Relaxed structures: F-43m AlP(100) on P42/nmc ZrO2(001)

4 cells of AlP(100) on 5 of ZrO2(001), with [011] along [120]; the film is strained by +4.1% and +4.1% in the plane and −4.0% along its normal. The learned potential PET-MAD placed the film on the substrate, for up to three pairs of terminations. DFT then relaxed up to 6 Å on each side of the interface, with the rest of the substrate held and the rest of the film rigid, and the same atoms of each slab alone.

The strained slab of F-43m AlP(100) alone (28 Al and 28 P atoms), relaxed in r2SCAN+rVV10:
56
Lattice="3.5958 7.1917 0 -7.1917 3.5958 0 0 0 32" pbc="T T F"
P 0.114 0.972 6.583
P -1.683 6.366 6.584
Al 0.813 2.264 8.224
Al -2.298 5.032 8.225
Al 3.096 6.83 8.224
Al -0.984 7.657 8.225
P -0.74 3.652 9.427
P -4.34 5.441 9.427
P 1.054 7.238 9.427
P -2.538 9.046 9.427
Al -1.665 1.861 10.754
Al -5.217 3.637 10.763
Al 0.177 5.435 10.763
Al -3.463 7.255 10.754
P 0.153 0.951 12.058
P -3.439 2.747 12.084
P 1.955 4.545 12.084
P -1.645 6.345 12.058
Al 1.055 2.747 13.381
Al -2.541 4.545 13.381
Al 2.853 6.342 13.381
Al -0.743 8.14 13.381
P -0.743 3.646 14.691
P -4.338 5.443 14.691
P 1.055 7.241 14.691
P -2.541 9.039 14.691
Al -1.642 1.848 16.002
Al -5.237 3.646 16.002
Al 0.156 5.443 16.002
Al -3.439 7.241 16.002
P 0.156 0.949 17.312
P -3.439 2.747 17.312
P 1.954 4.544 17.312
P -1.642 6.342 17.312
Al 1.055 2.747 18.623
Al -2.541 4.545 18.623
Al 2.853 6.342 18.623
Al -0.743 8.14 18.623
P -0.742 3.646 19.905
P -2.54 9.04 19.905
P -4.339 5.446 19.954
P 1.055 7.244 19.954
Al -1.627 1.885 21.234
Al -5.259 3.616 21.229
Al 0.134 5.414 21.229
Al -3.425 7.279 21.234
P 0.152 0.945 22.555
P -3.449 2.748 22.554
P 1.945 4.546 22.554
P -1.646 6.339 22.555
Al -3.04 4.789 23.748
Al -5.663 6.102 23.744
Al 2.354 6.587 23.748
Al -0.269 7.9 23.744
P -4.323 5.507 25.412
P 1.071 7.305 25.412

The interface (28 Al, 70 O, 28 P and 35 Zr atoms), relaxed in r2SCAN+rVV10:
161
Lattice="3.5958 7.1917 0 -7.1917 3.5958 0 0 0 50.4" pbc="T T F"
O -5.412 3.603 7.428
O -1.817 3.603 7.428
O 1.779 3.603 7.428
O -1.817 7.199 7.428
O 1.779 7.199 7.428
Zr -1.815 1.804 8.376
Zr -5.41 5.4 8.376
Zr -1.815 5.4 8.376
Zr 1.781 5.4 8.376
Zr -1.815 8.995 8.376
O -3.612 1.808 9.313
O -0.016 1.808 9.313
O -3.612 5.404 9.313
O -0.016 5.404 9.313
O -3.612 9 9.313
O -5.41 3.605 10.045
O -1.815 3.605 10.045
O 1.781 3.605 10.045
O -1.815 7.201 10.045
O 1.781 7.201 10.045
Zr -3.615 3.597 11.016
Zr -0.019 3.597 11.016
Zr -3.615 7.193 11.016
Zr -0.019 7.193 11.016
Zr 3.577 7.193 11.016
O -0.006 1.799 12.021
O -3.602 5.395 12.021
O -0.006 5.395 12.021
O -3.602 8.991 12.021
O -0.006 8.991 12.021
O -5.395 3.596 12.626
O -1.799 3.596 12.626
O 1.796 3.596 12.626
O -1.8 7.192 12.626
O 1.796 7.192 12.626
Zr -1.798 1.798 13.635
Zr -5.394 5.394 13.635
Zr -1.798 5.394 13.635
Zr 1.798 5.394 13.635
Zr -1.798 8.99 13.635
O -3.596 1.798 14.676
O 0 1.798 14.676
O -3.596 5.394 14.676
O 0 5.394 14.676
O -3.596 8.99 14.676
O -5.394 3.596 15.195
O -1.798 3.596 15.195
O 1.798 3.596 15.195
O -1.798 7.192 15.195
O 1.798 7.192 15.195
Zr 0 0 16.236
Zr -3.596 3.596 16.236
Zr 0 3.596 16.236
Zr -3.596 7.192 16.236
Zr 0 7.192 16.236
O -3.596 1.798 17.277
O 0 1.798 17.277
O -3.596 5.394 17.277
O 0 5.394 17.277
O -3.596 8.99 17.277
O -5.394 3.596 17.795
O -1.798 3.596 17.795
O 1.798 3.596 17.795
O -1.798 7.192 17.795
O 1.798 7.192 17.795
Zr -1.798 1.798 18.836
Zr -5.394 5.394 18.836
Zr -1.798 5.394 18.836
Zr 1.798 5.394 18.836
Zr -1.798 8.99 18.836
O 0 1.76 19.843
O -3.599 9.009 19.833
O -3.583 1.791 19.858
O -3.599 5.439 19.857
O -0.004 5.422 19.856
O -5.355 3.604 20.367
O -1.79 3.596 20.413
O 1.769 3.591 20.46
O -1.797 7.227 20.487
O 1.794 7.202 20.52
Zr -7.116 3.659 21.377
Zr -3.578 3.614 21.468
Zr -0.04 3.593 21.465
Zr -3.62 7.148 21.452
Zr 0.005 7.183 21.508
O 0.002 1.801 22.405
O -3.376 5.393 22.404
O -3.697 9.025 22.389
O -0.025 5.357 22.456
O -0.118 9.012 22.461
O -5.413 3.729 22.961
O -1.875 3.549 23.122
O -5.235 7.103 23.217
O -1.838 7.185 23.234
O 1.509 7.246 23.404
Zr -1.953 9.098 23.886
Zr -1.843 5.373 24.096
Zr 1.931 5.362 24.089
Zr -5.688 5.369 24.209
Zr -2.073 1.889 24.268
O -0.264 2.139 24.892
O -3.535 9.619 24.86
O -3.624 5.004 25.033
O 0.053 4.995 24.958
O -4.013 2.282 25.077
Al -3.93 3.683 26.264
Al 0.341 5.149 26.706
P -4.675 8.089 26.897
P -5.977 4.414 26.987
P -2.128 2.698 27.226
P -1.304 6.611 27.157
Al -3.569 9.91 28.22
Al -5.387 6.286 28.34
Al 0.069 8.225 28.392
Al -1.794 4.648 28.566
P 0.084 3.696 29.75
P 1.874 7.245 29.653
P -1.784 9.094 29.671
P -3.62 5.51 29.786
Al -0.863 1.872 31.013
Al -4.488 3.671 31.037
Al 0.974 5.494 31.038
Al -2.645 7.307 31.034
P -2.655 2.788 32.346
P -6.251 4.586 32.346
P -0.857 6.384 32.346
P -4.453 8.182 32.346
Al -1.756 4.586 33.656
Al -5.352 6.384 33.656
Al 0.042 8.182 33.656
Al -3.554 9.98 33.656
P 0.042 3.687 34.967
P -3.554 5.485 34.967
P 1.84 7.283 34.967
P -1.756 9.081 34.967
Al -0.857 1.889 36.277
Al -4.453 3.687 36.277
Al 0.941 5.485 36.277
Al -2.655 7.283 36.277
P -2.655 2.788 37.588
P -6.251 4.586 37.588
P -0.857 6.384 37.588
P -4.453 8.182 37.588
Al -1.762 4.588 38.884
Al -5.357 6.386 38.913
Al 0.036 8.184 38.913
Al -3.56 9.982 38.884
P 0.019 3.7 40.21
P -3.541 5.481 40.21
P 1.853 7.279 40.21
P -1.779 9.094 40.21
Al -0.862 1.894 41.548
Al -4.459 3.693 41.55
Al 0.935 5.491 41.55
Al -2.66 7.288 41.548
Al -1.76 4.59 42.678
Al -3.558 9.984 42.678
P -2.742 2.633 42.884
P -6.178 4.751 42.886
P -0.784 6.549 42.886
P -4.54 8.027 42.884

The strained slab of F-43m AlP(100) alone (28 Al and 28 P atoms), relaxed in r2SCAN+rVV10:
56
Lattice="3.5958 7.1917 0 -7.1917 3.5958 0 0 0 30.24" pbc="T T F"
P -2.476 2.705 7.178
P -6.402 4.668 7.178
Al 0.953 5.483 7.204
P -1.018 6.471 7.176
P -4.266 8.094 7.175
Al -4.439 3.686 7.397
Al -1.729 4.575 8.531
Al -5.358 6.389 8.532
Al 0.072 8.176 8.531
Al -3.557 9.99 8.531
P 0.058 3.697 9.89
P -3.548 5.473 9.865
P 1.846 7.271 9.889
P -1.739 9.09 9.865
Al -0.844 1.887 11.181
Al -4.44 3.685 11.196
Al 0.954 5.484 11.201
Al -2.642 7.281 11.176
P -2.643 2.784 12.5
P -6.239 4.582 12.5
P -0.845 6.38 12.5
P -4.441 8.178 12.5
Al -1.744 4.582 13.811
Al -5.34 6.38 13.811
Al 0.054 8.178 13.811
Al -3.542 9.976 13.811
P 0.054 3.683 15.121
P -3.542 5.481 15.121
P 1.852 7.279 15.121
P -1.744 9.077 15.121
Al -0.845 1.885 16.432
Al -4.441 3.683 16.432
Al 0.953 5.481 16.432
Al -2.643 7.279 16.432
P -2.643 2.784 17.742
P -6.239 4.582 17.742
P -0.845 6.38 17.742
P -4.441 8.178 17.742
Al -1.75 4.584 19.039
Al -3.548 9.978 19.039
Al -5.346 6.382 19.068
Al 0.048 8.18 19.068
P 0.031 3.696 20.364
P -3.529 5.477 20.365
P 1.865 7.274 20.365
P -1.767 9.09 20.364
Al -0.851 1.89 21.703
Al -4.447 3.689 21.704
Al 0.946 5.487 21.704
Al -2.648 7.284 21.703
Al -1.749 4.586 22.833
Al -3.546 9.98 22.833
P -2.73 2.629 23.038
P -6.166 4.747 23.04
P -0.772 6.545 23.04
P -4.528 8.023 23.038
